Relaxed surfaces of Ti4C3N (Pm-3m)

Miller indices refer to the conventional cell with roughly a = 4.3 Å. A slab's termination, or an adsorbate's site, needn't be the most stable one. Unless it was free, the lattice is the bulk crystal's, which may come from another functional.

A (100) slab with H added as an adsorbate (C12HN4Ti16), relaxed in RPBE with the first 16 atoms held:
33
Lattice="4.3357 4.3357 0 -4.3357 4.3357 0 0 0 21.2036" pbc="T T F"
C 0 0 6.03
C 0 4.336 6.03
N -2.168 2.168 6.107
N 2.168 2.168 6.107
Ti 0 2.168 6.2
Ti -2.168 4.336 6.2
Ti 2.168 4.336 6.2
Ti 0 6.504 6.2
Ti 0 0 8.268
Ti -2.168 2.168 8.268
C 0 2.168 8.268
Ti 2.168 2.168 8.268
C -2.168 4.336 8.268
Ti 0 4.336 8.268
C 2.168 4.336 8.268
C 0 6.504 8.268
C 0 0.004 10.446
Ti 0 2.168 10.411
Ti -2.168 4.336 10.41
C 0 4.332 10.446
Ti 2.168 4.336 10.41
Ti 0 6.503 10.388
N -2.164 2.168 10.453
N 2.164 2.168 10.453
Ti 0 4.369 12.506
Ti -2.126 6.504 12.466
Ti 2.126 6.504 12.466
Ti 0 8.639 12.505
C -2.168 4.337 12.627
C 2.168 4.337 12.627
C 0 6.504 12.638
C 0 2.169 12.7
H 0.001 2.152 13.823

A (100) slab with H added as an adsorbate (C12HN4Ti16), relaxed in RPBE with the first 16 atoms held:
33
Lattice="4.3357 4.3357 0 -4.3357 4.3357 0 0 0 21.2036" pbc="T T F"
C 0 2.168 6.071
C -2.168 4.336 6.071
C 2.168 4.336 6.071
C 0 6.504 6.071
Ti 0 0 6.178
Ti -2.168 2.168 6.217
Ti 2.168 2.168 6.217
Ti 0 4.336 6.178
C 0 0 8.268
N -2.168 2.168 8.268
Ti 0 2.168 8.268
N 2.168 2.168 8.268
Ti -2.168 4.336 8.268
C 0 4.336 8.268
Ti 2.168 4.336 8.268
Ti 0 6.504 8.268
Ti 0 0 10.402
Ti -2.168 2.168 10.407
Ti 2.168 2.168 10.407
Ti 0 4.336 10.387
C 0 2.164 10.452
C -2.172 4.336 10.452
C 2.172 4.336 10.452
C 0 6.508 10.452
Ti 0 2.209 12.483
Ti -2.127 4.336 12.483
Ti 2.127 4.336 12.483
Ti 0 6.463 12.483
N -2.168 2.169 12.598
N 2.168 2.168 12.598
C 0 4.336 12.686
C 0 0 12.788
H 0 8.669 13.914

A (100) slab with S added as an adsorbate (C12N4STi16), relaxed in RPBE with the first 16 atoms held:
33
Lattice="4.3357 4.3357 0 -4.3357 4.3357 0 0 0 21.2036" pbc="T T F"
C 0 2.168 6.071
C -2.168 4.336 6.071
C 2.168 4.336 6.071
C 0 6.504 6.071
Ti 0 0 6.178
Ti -2.168 2.168 6.217
Ti 2.168 2.168 6.217
Ti 0 4.336 6.178
C 0 0 8.268
N -2.168 2.168 8.268
Ti 0 2.168 8.268
N 2.168 2.168 8.268
Ti -2.168 4.336 8.268
C 0 4.336 8.268
Ti 2.168 4.336 8.268
Ti 0 6.504 8.268
Ti 0.01 0.01 10.449
Ti -2.165 2.171 10.409
Ti 2.166 2.166 10.412
Ti -0.006 4.33 10.386
C 2.161 4.336 10.447
C 0 6.497 10.447
C -0.002 2.171 10.453
C -2.165 4.334 10.453
Ti -0.002 2.193 12.544
Ti -2.143 4.333 12.544
Ti 2.122 4.33 12.486
Ti -0.005 6.457 12.486
N 2.184 2.184 12.57
C 4.316 4.316 12.583
N 2.158 6.493 12.591
C -0.01 4.326 12.662
S 0.271 0.271 14.325

A (100) slab with S added as an adsorbate (C12N4STi16), relaxed in RPBE with the first 16 atoms held:
33
Lattice="4.3357 4.3357 0 -4.3357 4.3357 0 0 0 21.2036" pbc="T T F"
C 0 2.168 6.071
C -2.168 4.336 6.071
C 2.168 4.336 6.071
C 0 6.504 6.071
Ti 0 0 6.178
Ti -2.168 2.168 6.217
Ti 2.168 2.168 6.217
Ti 0 4.336 6.178
C 0 0 8.268
N -2.168 2.168 8.268
Ti 0 2.168 8.268
N 2.168 2.168 8.268
Ti -2.168 4.336 8.268
C 0 4.336 8.268
Ti 2.168 4.336 8.268
Ti 0 6.504 8.268
Ti 0 0.01 10.449
Ti -2.165 2.169 10.409
Ti 2.165 2.169 10.409
Ti 0 4.33 10.387
C 0 6.496 10.447
C 0 2.172 10.452
C -2.163 4.335 10.453
C 2.163 4.335 10.453
Ti 0 2.197 12.54
Ti -2.138 4.334 12.517
Ti 2.138 4.334 12.517
Ti 0 6.455 12.485
N -2.156 6.505 12.585
N 2.156 6.505 12.585
C 0 8.653 12.556
C 0 4.327 12.659
S 0 0.255 14.32

A (100) slab with S added as an adsorbate (C12N4STi16), relaxed in RPBE with the first 16 atoms held:
33
Lattice="4.3357 4.3357 0 -4.3357 4.3357 0 0 0 21.2036" pbc="T T F"
C 0 2.168 6.071
C -2.168 4.336 6.071
C 2.168 4.336 6.071
C 0 6.504 6.071
Ti 0 0 6.178
Ti -2.168 2.168 6.217
Ti 2.168 2.168 6.217
Ti 0 4.336 6.178
C 0 0 8.268
N -2.168 2.168 8.268
Ti 0 2.168 8.268
N 2.168 2.168 8.268
Ti -2.168 4.336 8.268
C 0 4.336 8.268
Ti 2.168 4.336 8.268
Ti 0 6.504 8.268
Ti 0 0 10.449
Ti -2.168 2.168 10.409
Ti 2.168 2.168 10.409
Ti 0 4.336 10.388
C 0 2.174 10.452
C -2.161 4.336 10.452
C 2.161 4.336 10.452
C 0 6.497 10.452
C 0 0 12.534
Ti 0 2.2 12.514
Ti -2.136 4.336 12.514
Ti 2.136 4.336 12.514
Ti 0 6.471 12.514
N -2.168 2.168 12.586
N 2.168 2.168 12.586
C 0 4.336 12.656
S 0 0 14.313

A (100) slab with OH added as an adsorbate (C12HN4OTi16), relaxed in RPBE with the first 16 atoms held:
34
Lattice="4.3357 4.3357 0 -4.3357 4.3357 0 0 0 21.2036" pbc="T T F"
C 0 2.168 6.071
C -2.168 4.336 6.071
C 2.168 4.336 6.071
C 0 6.504 6.071
Ti 0 0 6.178
Ti -2.168 2.168 6.217
Ti 2.168 2.168 6.217
Ti 0 4.336 6.178
C 0 0 8.268
N -2.168 2.168 8.268
Ti 0 2.168 8.268
N 2.168 2.168 8.268
Ti -2.168 4.336 8.268
C 0 4.336 8.268
Ti 2.168 4.336 8.268
Ti 0 6.504 8.268
Ti 0 0.026 10.425
Ti -2.149 2.167 10.425
C 0 2.168 10.425
Ti 2.149 2.167 10.425
Ti 0 4.307 10.428
C 0 6.502 10.43
C -2.168 4.335 10.451
C 2.168 4.335 10.451
Ti -2.169 4.337 12.505
Ti 2.169 4.336 12.505
Ti 0 6.501 12.487
N -2.143 6.502 12.578
N 2.143 6.502 12.578
C 0 8.652 12.643
C 0 4.363 12.651
Ti -0.001 2.162 12.852
O 0 2.18 14.728
H 0.001 2.99 15.258

A (100) slab with OH added as an adsorbate (C12HN4OTi16), relaxed in RPBE with the first 16 atoms held:
34
Lattice="4.3357 4.3357 0 -4.3357 4.3357 0 0 0 21.2036" pbc="T T F"
C 0 0 6.03
C 0 4.336 6.03
N -2.168 2.168 6.107
N 2.168 2.168 6.107
Ti 0 2.168 6.2
Ti -2.168 4.336 6.2
Ti 2.168 4.336 6.2
Ti 0 6.504 6.2
Ti 0 0 8.268
Ti -2.168 2.168 8.268
C 0 2.168 8.268
Ti 2.168 2.168 8.268
C -2.168 4.336 8.268
Ti 0 4.336 8.268
C 2.168 4.336 8.268
C 0 6.504 8.268
C 0 0 10.445
N -2.168 2.167 10.438
Ti 0.034 2.168 10.438
N 2.168 2.168 10.39
C 0 4.335 10.445
Ti 2.168 4.296 10.437
Ti -2.168 4.373 10.435
Ti -0.034 6.503 10.438
Ti -2.168 2.169 12.48
Ti -4.334 4.335 12.519
Ti -0.002 4.335 12.519
C -0.023 2.169 12.629
C -2.168 4.321 12.635
C 2.168 4.349 12.646
C 0.024 6.504 12.629
Ti 2.168 2.171 12.991
O -2.168 6.488 14.842
H 2.173 2.94 15.406
